Relaxed point defects in NdScCs2Te4 (Pmma)

Each is one defect in a periodic cell, named by the atoms that it adds and removes. Nearby atoms may have rearranged, and its site needn't be the most stable one. Unless it was free, the lattice is the bulk crystal's, which may come from another functional.

Sc in place of one Te atom (Cs16Nd8Sc9Te31, charge +3), relaxed in r2SCAN:
64
Lattice="0 9.0151 -7.8248 0 -9.0151 -7.8248 -17.7861 0 0" pbc="T T T"
Nd -8.783 0.002 -15.623
Te -2.211 0.066 -13.33
Cs -13.124 -0.001 -12.974
Te -7.204 0.006 -12.865
Sc -17.752 -3.195 -11.811
Sc -17.776 -0.021 -11.805
Sc -0.008 3.144 -11.828
Sc -8.857 -2.248 -11.708
Sc -8.857 2.254 -11.705
Te -15.909 -4.843 -10.459
Te -10.535 -4.5 -10.519
Cs -4.448 -4.363 -10.461
Te -10.503 0.001 -10.508
Cs -4.451 4.366 -10.465
Te -10.531 4.505 -10.515
Te -15.94 4.804 -10.475
Cs -4.483 -0.002 -10.393
Te -1.155 -2.005 -9.562
Te -1.182 1.997 -9.543
Te -7.183 -6.707 -9.28
Te -1.685 -6.644 -9.294
Te -1.692 6.649 -9.285
Te -7.175 6.713 -9.273
Te -7.199 -2.23 -9.223
Te -7.197 2.232 -9.224
Cs -13.132 -2.3 -9.099
Cs -13.133 2.299 -9.102
Cs -13.118 -6.858 -9.023
Cs -13.126 6.839 -9.036
Nd -17.673 -4.49 -7.844
Nd -8.891 -4.497 -7.8
Nd -8.91 0.002 -7.764
Nd -17.688 4.483 -7.849
Nd -8.882 4.503 -7.8
Nd -17.744 -0.003 -7.422
Cs -4.663 -6.526 -6.62
Cs -4.634 6.576 -6.592
Cs -4.687 -2.155 -6.496
Cs -4.683 2.165 -6.499
Te -10.521 -6.796 -6.352
Te -15.957 -2.259 -6.371
Te -10.603 -2.262 -6.361
Te -15.961 2.259 -6.374
Te -10.6 2.27 -6.363
Te -10.522 6.798 -6.359
Te -16.246 -6.967 -6.09
Te -16.261 6.968 -6.079
Te -1.739 -4.106 -5.293
Te -1.736 4.107 -5.284
Cs -13.225 -4.568 -5.209
Cs -13.224 4.569 -5.216
Cs -13.234 0.005 -5.085
Te -7.279 -4.473 -5.046
Te -7.289 0.003 -5.036
Te -1.695 -0.004 -4.984
Te -7.273 4.484 -5.048
Sc -8.909 -2.258 -3.873
Sc -8.911 2.264 -3.876
Sc -17.727 -2.119 -3.836
Sc -17.722 2.099 -3.837
Te -10.472 -0.001 -2.662
Te -16.106 -0.009 -2.635
Cs -4.509 0.006 -2.511
Nd -0.19 0.005 -0.073

Sc in place of one Te atom (Cs16Nd8Sc9Te31, charge +5), loosely relaxed in r2SCAN:
64
Lattice="0 9.0151 -7.8248 0 -9.0151 -7.8248 -17.7861 0 0" pbc="T T T"
Nd -8.774 0.005 -15.631
Te -16.367 -2.003 -13.698
Te -16.347 1.997 -13.703
Te -2.276 0.051 -13.341
Cs -13.117 0.001 -13.003
Te -7.188 0.007 -12.868
Sc -0.1 -0.011 -11.882
Sc -17.718 -3.469 -11.753
Sc -17.741 3.434 -11.766
Sc -8.85 -2.234 -11.715
Sc -8.849 2.244 -11.713
Te -10.513 -4.485 -10.547
Cs -4.501 -4.377 -10.464
Te -10.5 0.003 -10.533
Cs -4.505 4.376 -10.467
Te -10.51 4.493 -10.541
Te -15.869 -4.96 -10.383
Cs -4.514 0 -10.362
Te -15.889 4.932 -10.395
Te -1.034 -1.965 -9.692
Te -1.038 1.949 -9.683
Te -7.174 -6.71 -9.3
Te -1.674 -6.631 -9.258
Te -7.17 6.717 -9.289
Te -7.184 -2.231 -9.241
Te -7.18 2.231 -9.242
Te -1.68 6.63 -9.249
Cs -13.108 -2.288 -9.097
Cs -13.109 2.289 -9.102
Cs -13.003 6.856 -9.055
Cs -12.996 -6.868 -9.041
Nd -17.662 -4.497 -7.816
Nd -8.883 -4.494 -7.81
Nd -8.911 0.002 -7.777
Nd -17.672 4.485 -7.819
Nd -8.875 4.495 -7.811
Nd -17.663 -0.007 -7.421
Cs -4.71 -6.519 -6.617
Cs -4.689 6.554 -6.592
Cs -4.756 -2.144 -6.5
Cs -4.754 2.154 -6.501
Te -10.515 -6.793 -6.354
Te -10.608 -2.265 -6.358
Te -10.607 2.271 -6.359
Te -10.509 6.793 -6.363
Te -15.967 -2.281 -6.331
Te -15.97 2.273 -6.332
Te -1.74 -4.034 -5.291
Te -1.737 4.029 -5.286
Cs -13.176 -4.592 -5.207
Cs -13.182 4.589 -5.211
Cs -13.182 0.003 -5.087
Te -7.278 -4.478 -5.044
Te -7.297 0.005 -5.028
Te -1.672 -0.006 -5.015
Te -7.278 4.493 -5.045
Sc -8.898 -2.266 -3.888
Sc -8.902 2.274 -3.892
Sc -17.71 -2.024 -3.8
Sc -17.707 2.006 -3.804
Te -10.442 0 -2.698
Te -16.069 -0.008 -2.545
Cs -4.536 0.005 -2.523
Nd -0.237 0.001 -0.081

Sc in place of one Te atom (Cs16Nd8Sc9Te31, charge -1), loosely relaxed in r2SCAN:
64
Lattice="0 9.0151 -7.8248 0 -9.0151 -7.8248 -17.7861 0 0" pbc="T T T"
Sc -16.822 2.239 -13.196
Cs -13.267 0.005 -13.061
Te -7.221 0.004 -12.952
Te -1.445 0.214 -13.011
Sc -17.743 -2.209 -11.827
Sc -8.883 -2.23 -11.752
Sc -8.844 2.252 -11.757
Sc -0.671 2.256 -10.971
Te -16.073 -4.483 -10.669
Te -16.238 0.241 -10.707
Te -16.242 4.268 -10.704
Te -10.526 -4.491 -10.572
Te -10.502 0.019 -10.563
Te -10.503 4.487 -10.565
Cs -4.411 -4.489 -10.46
Cs -4.431 0.014 -10.51
Cs -4.431 4.49 -10.509
Te -1.659 -6.764 -9.373
Te -7.158 -6.765 -9.295
Te -7.152 -2.247 -9.269
Te -1.684 -2.228 -9.324
Te -1.686 6.731 -9.328
Te -7.15 6.757 -9.27
Cs -13.366 -6.764 -9.153
Cs -13.362 -2.187 -9.222
Te -7.14 2.251 -9.24
Cs -13.363 6.696 -9.219
Cs -13.312 2.253 -9.144
Te -2.067 2.254 -8.618
Nd -17.723 -4.483 -8.043
Nd -8.867 -4.507 -7.859
Nd -17.771 -0.036 -7.781
Nd -8.864 -0.002 -7.836
Nd -17.771 4.544 -7.777
Nd -8.86 4.508 -7.837
Cs -4.408 -6.767 -6.61
Te -15.999 -2.327 -6.453
Cs -4.359 -2.285 -6.533
Cs -4.36 6.793 -6.532
Te -10.571 -6.762 -6.425
Te -10.585 -2.261 -6.433
Te -16.031 2.252 -6.449
Te -10.578 2.255 -6.416
Te -15.998 6.835 -6.448
Te -10.586 6.763 -6.434
Cs -4.592 2.251 -6.15
Cs -13.295 0.001 -5.269
Cs -13.293 4.505 -5.271
Te -1.438 -4.725 -5.187
Cs -13.271 -4.516 -5.239
Te -7.225 -4.512 -5.127
Te -1.615 -0.064 -5.099
Te -7.278 -0.047 -5.083
Te -7.276 4.555 -5.08
Te -1.612 4.568 -5.094
Sc -17.738 -2.297 -4.001
Sc -17.75 2.249 -3.991
Sc -8.884 -2.277 -3.927
Sc -8.9 2.254 -3.924
Te -16.07 -0.028 -2.84
Te -10.524 -0.016 -2.744
Cs -4.41 -0.019 -2.639
Nd -17.726 -0.031 -0.217
Nd -8.867 -0.003 -0.031

Sc in place of one Te atom (Cs16Nd8Sc9Te31, charge +2, atomic moments summing to 0.4 μB), relaxed in r2SCAN:
64
Lattice="0 9.0151 -7.8248 0 -9.0151 -7.8248 -17.7861 0 0" pbc="T T T"
Nd -8.801 -0.001 -15.622
Te -2.065 -0.073 -13.207
Cs -13.207 -0.001 -12.902
Te -7.207 -0.004 -12.873
Sc -17.78 -3.046 -11.79
Sc -17.753 3.101 -11.769
Sc -8.855 -2.256 -11.702
Sc -8.854 2.252 -11.704
Sc -17.626 0.027 -11.588
Te -15.975 -4.79 -10.468
Te -10.525 -4.505 -10.51
Te -10.487 0 -10.51
Te -10.527 4.502 -10.513
Te -15.951 4.828 -10.452
Cs -4.433 -4.401 -10.445
Cs -4.471 0.001 -10.407
Cs -4.435 4.401 -10.446
Te -1.331 -2.087 -9.465
Te -1.318 2.09 -9.482
Te -7.157 -6.727 -9.259
Te -1.676 -6.699 -9.281
Te -7.166 6.723 -9.267
Te -1.675 6.695 -9.289
Te -7.187 -2.24 -9.222
Te -7.187 2.238 -9.221
Cs -13.23 -2.259 -9.126
Cs -13.229 2.262 -9.124
Cs -13.169 -6.836 -9.022
Cs -13.159 6.852 -9.013
Nd -17.71 -4.502 -7.827
Nd -8.88 -4.509 -7.792
Nd -8.9 -0.002 -7.767
Nd -17.703 4.506 -7.822
Nd -8.885 4.505 -7.793
Nd -17.616 0.002 -7.613
Cs -4.566 -6.639 -6.565
Cs -4.586 6.6 -6.588
Cs -4.598 -2.163 -6.53
Cs -4.597 2.16 -6.526
Te -15.959 -2.291 -6.371
Te -10.599 -2.267 -6.364
Te -15.957 2.292 -6.369
Te -10.599 2.263 -6.362
Te -10.541 -6.8 -6.346
Te -10.539 6.797 -6.342
Te -16.199 -6.904 -6.122
Te -16.178 6.898 -6.142
Cs -13.239 -4.556 -5.195
Te -1.728 -4.159 -5.245
Te -1.728 4.166 -5.247
Cs -13.239 4.554 -5.193
Te -7.248 -4.486 -5.055
Cs -13.255 -0.002 -5.103
Te -1.627 0.006 -5.107
Te -7.253 4.477 -5.052
Te -7.268 -0.002 -5.043
Sc -8.896 -2.265 -3.877
Sc -17.729 -2.095 -3.878
Sc -17.73 2.116 -3.879
Sc -8.894 2.26 -3.872
Te -10.479 0.001 -2.673
Te -16.107 0.009 -2.642
Cs -4.456 -0.003 -2.577
Nd -0.135 -0.006 -0.015

Sc in place of one Te atom (Cs16Nd8Sc9Te31, charge +4, atomic moments summing to 0.7 μB), relaxed in r2SCAN:
64
Lattice="0 9.0151 -7.8248 0 -9.0151 -7.8248 -17.7861 0 0" pbc="T T T"
Nd -8.771 0.001 -15.628
Te -16.303 -2.024 -13.803
Te -16.293 2.024 -13.808
Te -2.259 0.026 -13.33
Cs -13.073 -0.001 -12.986
Te -7.191 0.004 -12.876
Sc -17.757 -3.311 -11.79
Sc -0.048 -0.006 -11.839
Sc -17.772 3.288 -11.796
Sc -8.85 -2.243 -11.714
Sc -8.85 2.247 -11.713
Te -10.521 -4.494 -10.525
Cs -4.493 -4.383 -10.469
Te -10.494 0.001 -10.518
Cs -4.493 4.382 -10.472
Te -10.519 4.497 -10.522
Te -15.902 -4.884 -10.433
Cs -4.515 0 -10.39
Te -15.914 4.869 -10.44
Te -1.088 -1.979 -9.602
Te -1.099 1.973 -9.592
Te -7.175 -6.709 -9.284
Te -1.675 -6.638 -9.267
Te -1.678 6.639 -9.263
Te -7.168 6.713 -9.282
Te -7.201 -2.236 -9.227
Te -7.2 2.237 -9.228
Cs -13.081 -2.293 -9.094
Cs -13.082 2.293 -9.095
Cs -13.035 6.842 -9.05
Cs -13.032 -6.848 -9.045
Nd -17.661 -4.489 -7.826
Nd -8.884 -4.498 -7.805
Nd -8.912 0.001 -7.773
Nd -17.669 4.481 -7.829
Nd -8.88 4.502 -7.805
Nd -17.691 -0.002 -7.394
Cs -4.698 -6.543 -6.61
Cs -4.68 6.571 -6.595
Cs -4.737 -2.159 -6.486
Cs -4.737 2.164 -6.489
Te -10.503 -6.793 -6.362
Te -10.597 -2.265 -6.362
Te -10.595 2.269 -6.363
Te -10.503 6.795 -6.365
Te -15.951 -2.272 -6.341
Te -15.953 2.269 -6.341
Te -1.738 -4.062 -5.285
Te -1.737 4.059 -5.279
Cs -13.184 -4.575 -5.202
Cs -13.183 4.575 -5.206
Te -7.276 -4.475 -5.051
Cs -13.201 0.001 -5.08
Te -7.274 4.48 -5.051
Te -7.296 0.002 -5.043
Te -1.684 -0.003 -4.985
Sc -8.9 -2.263 -3.878
Sc -8.902 2.266 -3.88
Sc -17.714 -2.064 -3.812
Sc -17.71 2.052 -3.81
Te -10.454 -0.001 -2.669
Te -16.084 -0.006 -2.581
Cs -4.532 0.002 -2.518
Nd -0.221 0.001 -0.067

Sc in place of one Cs atom (Cs15Nd8Sc9Te32, charge +2), relaxed in r2SCAN:
64
Lattice="0 9.0151 -7.8248 0 -9.0151 -7.8248 -17.7861 0 0" pbc="T T T"
Te -1.632 -0.038 -12.976
Te -7.205 0.008 -12.913
Cs -13.17 0.062 -12.916
Sc -0.143 2.254 -12.127
Sc -0.029 -2.349 -11.755
Sc -8.855 -2.218 -11.711
Sc -8.843 2.254 -11.714
Te -16.122 -4.533 -10.62
Te -10.493 -4.484 -10.561
Te -16.131 -0.109 -10.557
Te -16.136 4.618 -10.557
Te -10.439 0.028 -10.542
Te -10.438 4.478 -10.541
Cs -4.557 -4.531 -10.413
Cs -4.47 0.045 -10.438
Cs -4.47 4.464 -10.438
Te -7.181 -6.762 -9.255
Te -1.696 -6.759 -9.263
Te -1.715 -2.315 -9.311
Te -1.343 2.252 -9.31
Te -1.715 6.821 -9.309
Te -7.136 -2.236 -9.246
Sc -16.272 2.254 -9.246
Te -7.124 2.253 -9.236
Te -7.137 6.749 -9.244
Cs -13.156 -6.761 -9.149
Cs -13.136 -2.157 -9.116
Cs -13.137 6.667 -9.116
Nd -17.728 -4.541 -7.89
Nd -8.861 -4.496 -7.822
Nd -8.867 0.01 -7.806
Nd -8.866 4.498 -7.807
Nd -8.864 9.005 -7.821
Nd -0.145 -0.299 -7.631
Nd -0.14 4.804 -7.634
Cs -4.55 -6.761 -6.539
Cs -4.577 -2.255 -6.502
Te -16.096 2.248 -6.502
Cs -4.587 2.254 -6.493
Cs -4.576 6.764 -6.501
Te -16.02 -6.762 -6.429
Te -10.54 -6.759 -6.38
Te -10.562 -2.266 -6.36
Te -10.532 2.254 -6.371
Te -10.563 6.772 -6.359
Te -16.044 -2.311 -6.339
Te -16.044 6.824 -6.341
Cs -13.209 0.051 -5.297
Cs -13.21 4.456 -5.298
Te -1.628 -4.467 -5.152
Cs -13.172 -4.567 -5.093
Te -7.207 -4.513 -5.084
Te -7.233 -0.016 -5.065
Te -7.231 4.521 -5.065
Te -1.698 0.041 -5.032
Te -1.691 4.467 -5.034
Sc -8.858 -2.288 -3.884
Sc -0.032 -2.157 -3.93
Sc -8.871 2.254 -3.923
Sc -0.018 2.252 -3.81
Te -16.123 0.022 -2.794
Te -10.497 -0.019 -2.735
Cs -4.558 0.026 -2.587
Nd -17.731 0.036 -0.065

Sc in place of one Cs atom (Cs15Nd8Sc9Te32, charge +1, atomic moments summing to 0.6 μB), relaxed in r2SCAN:
64
Lattice="0 9.0151 -7.8248 0 -9.0151 -7.8248 -17.7861 0 0" pbc="T T T"
Te -1.636 -0.035 -12.976
Te -7.2 0.007 -12.914
Cs -13.206 0.058 -12.916
Sc -0.143 2.252 -12.085
Sc -0.022 -2.333 -11.752
Sc -8.855 -2.221 -11.714
Sc -8.846 2.253 -11.715
Te -16.12 -4.527 -10.595
Te -10.502 -4.488 -10.563
Te -16.136 -0.105 -10.577
Te -16.142 4.614 -10.573
Te -10.448 0.023 -10.542
Te -10.446 4.484 -10.542
Cs -4.525 -4.545 -10.424
Cs -4.438 0.041 -10.433
Cs -4.44 4.467 -10.433
Te -7.185 -6.764 -9.253
Te -1.731 -2.33 -9.295
Te -1.405 2.256 -9.31
Te -1.735 6.841 -9.294
Te -1.692 -6.761 -9.247
Te -7.134 -2.24 -9.247
Sc -16.278 2.253 -9.172
Te -7.122 2.251 -9.237
Te -7.134 6.753 -9.245
Cs -13.207 -6.761 -9.147
Cs -13.191 -2.165 -9.117
Cs -13.191 6.674 -9.117
Nd -17.737 -4.525 -7.881
Nd -8.867 -4.496 -7.822
Nd -8.868 0.007 -7.809
Nd -8.864 4.499 -7.809
Nd -8.871 9.004 -7.819
Nd -0.101 -0.241 -7.699
Nd -0.102 4.755 -7.697
Cs -4.512 -6.76 -6.546
Cs -4.523 -2.25 -6.504
Cs -4.511 2.254 -6.517
Cs -4.525 6.757 -6.504
Te -16.036 -6.764 -6.426
Te -10.552 -6.758 -6.381
Te -10.569 -2.264 -6.363
Te -16.099 2.257 -6.398
Te -10.536 2.254 -6.376
Te -16.038 6.825 -6.351
Te -10.57 6.766 -6.363
Te -16.04 -2.31 -6.349
Cs -13.243 0.05 -5.299
Cs -13.245 4.457 -5.298
Cs -13.209 -4.565 -5.09
Te -7.202 -4.514 -5.087
Te -1.63 -4.473 -5.147
Te -7.221 -0.013 -5.078
Te -7.223 4.517 -5.072
Te -1.678 0.032 -5.044
Te -1.675 4.475 -5.044
Sc -8.856 -2.285 -3.887
Sc -0.024 -2.171 -3.926
Sc -8.87 2.252 -3.928
Sc -0.02 2.253 -3.841
Te -16.116 0.019 -2.773
Te -10.502 -0.018 -2.736
Cs -4.526 0.038 -2.599
Nd -17.738 0.019 -0.06
